Relaxed crystal structures

PbTe (Fm-3m), relaxed in PBE:
{"group": "Fm-3m", "cell": {"a": 6.57}, "sites": [["Pb", "4a", 0, 0, 0], ["Te", "4b", 0.5, 0.5, 0.5]]}

CsK (Fm-3m), relaxed in PBE:
{"group": "Fm-3m", "cell": {"a": 9.42}, "sites": [["Cs", "4a", 0, 0, 0], ["K", "4b", 0.5, 0.5, 0.5]]}

CsPb (Pm-3m), relaxed in PBE:
{"group": "Pm-3m", "cell": {"a": 4.653}, "sites": [["Cs", "1a", 0, 0, 0], ["Pb", "1b", 0.5, 0.5, 0.5]]}

CsPb (Pm-3m), relaxed in PBE:
{"group": "Pm-3m", "cell": {"a": 5.063}, "sites": [["Cs", "1a", 0, 0, 0], ["Pb", "1b", 0.5, 0.5, 0.5]]}

LaBi (Fm-3m), relaxed in PBE:
{"group": "Fm-3m", "cell": {"a": 6.661}, "sites": [["La", "4a", 0, 0, 0], ["Bi", "4b", 0.5, 0.5, 0.5]]}
